Relaxed surfaces of Ge3TiO8 (Immm)

Miller indices refer to the conventional cell with roughly a = 5.8 Å, b = 6.3 Å, c = 6.3 Å. A slab's termination, or an adsorbate's site, needn't be the most stable one. Unless it was free, the lattice is the bulk crystal's, which may come from another functional.

A (001) slab (12 Ge, 32 O and 4 Ti atoms), relaxed in r2SCAN:
48
Lattice="5.7981 0 0 0 6.3239 0 0 0 26.6083" pbc="T T F"
O 1.377 0 7.284
O 4.421 0 7.284
Ti 2.899 0 8.217
O 2.899 2.007 8.409
O 2.899 4.317 8.409
Ge 0 0 8.47
O 0 1.994 8.463
O 0 4.33 8.463
Ge 1.459 3.162 8.753
Ge 4.339 3.162 8.753
O 1.413 0 9.749
O 4.385 0 9.749
O 1.488 3.162 10.538
O 4.31 3.162 10.538
Ge 1.435 0 11.568
Ge 4.363 0 11.568
O 0 1.222 11.708
O 2.899 1.22 11.722
O 0 5.102 11.708
O 2.899 5.104 11.722
Ge 2.899 3.162 11.77
Ti 0 3.162 11.937
O 1.513 3.162 13.014
O 4.285 3.162 13.014
O 1.386 0 13.594
O 4.412 0 13.594
Ti 2.899 0 14.671
Ge 0 0 14.839
O 0 1.942 14.886
O 2.899 1.94 14.9
O 0 4.382 14.886
O 2.899 4.384 14.9
Ge 1.464 3.162 15.04
Ge 4.334 3.162 15.04
O 1.411 0 16.071
O 4.387 0 16.071
O 1.486 3.162 16.859
O 4.312 3.162 16.859
Ge 1.44 0 17.856
Ge 4.358 0 17.856
O 2.899 1.168 18.145
Ge 2.899 3.162 18.139
O 2.899 5.156 18.145
O 0 1.155 18.199
O 0 5.169 18.199
Ti 0 3.162 18.391
O 1.522 3.162 19.324
O 4.276 3.162 19.324

A (011) slab (9 Ge, 24 O and 3 Ti atoms), relaxed in r2SCAN with the first 16 atoms held:
36
Lattice="5.3184 0 0 -2.1579 4.8609 0 0 0 27.5835" pbc="T T F"
O 1.5 0.706 11.316
O 3.124 3.203 11.316
O 4.162 0.752 11.809
O 0.421 3.184 11.813
Ge -1.083 2.448 12.667
Ge 0.483 4.857 12.667
O 2.715 1.693 13.525
O -1.02 4.121 13.521
O 0.058 1.739 14.018
O 1.595 4.102 14.018
Ti 5.297 0.014 14.896
Ge 1.559 2.445 14.896
O 1.522 0.787 15.775
O 3.059 3.15 15.775
O 4.137 0.768 16.272
O 0.403 3.196 16.267
O 3.981 0.87 7.227
O 0.223 3.313 7.264
Ge -0.998 2.363 8.212
Ge 0.595 4.814 8.212
O 2.621 1.754 8.963
O -1.112 4.181 9.028
O -0.008 1.691 9.593
O 1.612 4.183 9.593
Ge 5.316 0.002 10.424
Ti 1.605 2.414 10.451
Ge 2.64 0.026 17.125
Ge 4.208 2.438 17.125
O -1.095 4.17 17.921
O 2.636 1.744 17.964
O -0.141 1.77 18.54
O 1.485 4.272 18.54
Ge 5.299 0.012 19.221
Ti 1.659 2.379 19.416
O 1.197 0.859 20.279
O 2.861 3.418 20.279

A (010) slab (12 Ge, 32 O and 4 Ti atoms), relaxed in r2SCAN:
48
Lattice="5.7981 0 0 0 6.2874 0 0 0 26.6206" pbc="T T F"
O 2.899 0 7.227
O 0 0 7.277
Ge 1.467 0 8.305
Ge 4.331 0 8.305
O 1.505 1.962 8.442
O 4.293 1.962 8.442
O 1.505 4.326 8.442
O 4.293 4.326 8.442
Ti 0 3.144 8.744
Ge 2.899 3.144 8.769
O 0 0 9.725
O 2.899 0 9.697
O 0 3.144 10.544
O 2.899 3.144 10.586
Ti 2.899 0 11.543
Ge 0 0 11.584
O 1.416 1.252 11.703
O 4.383 1.252 11.703
O 1.416 5.035 11.703
O 4.383 5.035 11.703
Ge 1.442 3.144 11.857
Ge 4.356 3.144 11.857
O 0 3.144 12.989
O 2.899 3.144 13.02
O 0 0 13.601
O 2.899 0 13.632
Ge 1.457 0 14.763
Ge 4.341 0 14.763
O 1.484 1.892 14.918
O 4.315 1.892 14.918
O 1.484 4.396 14.918
O 4.315 4.396 14.918
Ge 2.899 3.144 15.036
Ti 0 3.144 15.077
O 0 0 16.034
O 2.899 0 16.077
O 0 3.144 16.923
O 2.899 3.144 16.895
Ge 0 0 17.852
Ti 2.899 0 17.877
O 1.394 1.182 18.178
O 4.404 1.182 18.178
O 1.394 5.106 18.178
O 4.404 5.106 18.178
Ge 1.432 3.144 18.315
Ge 4.366 3.144 18.315
O 2.899 3.144 19.344
O 0 3.144 19.394
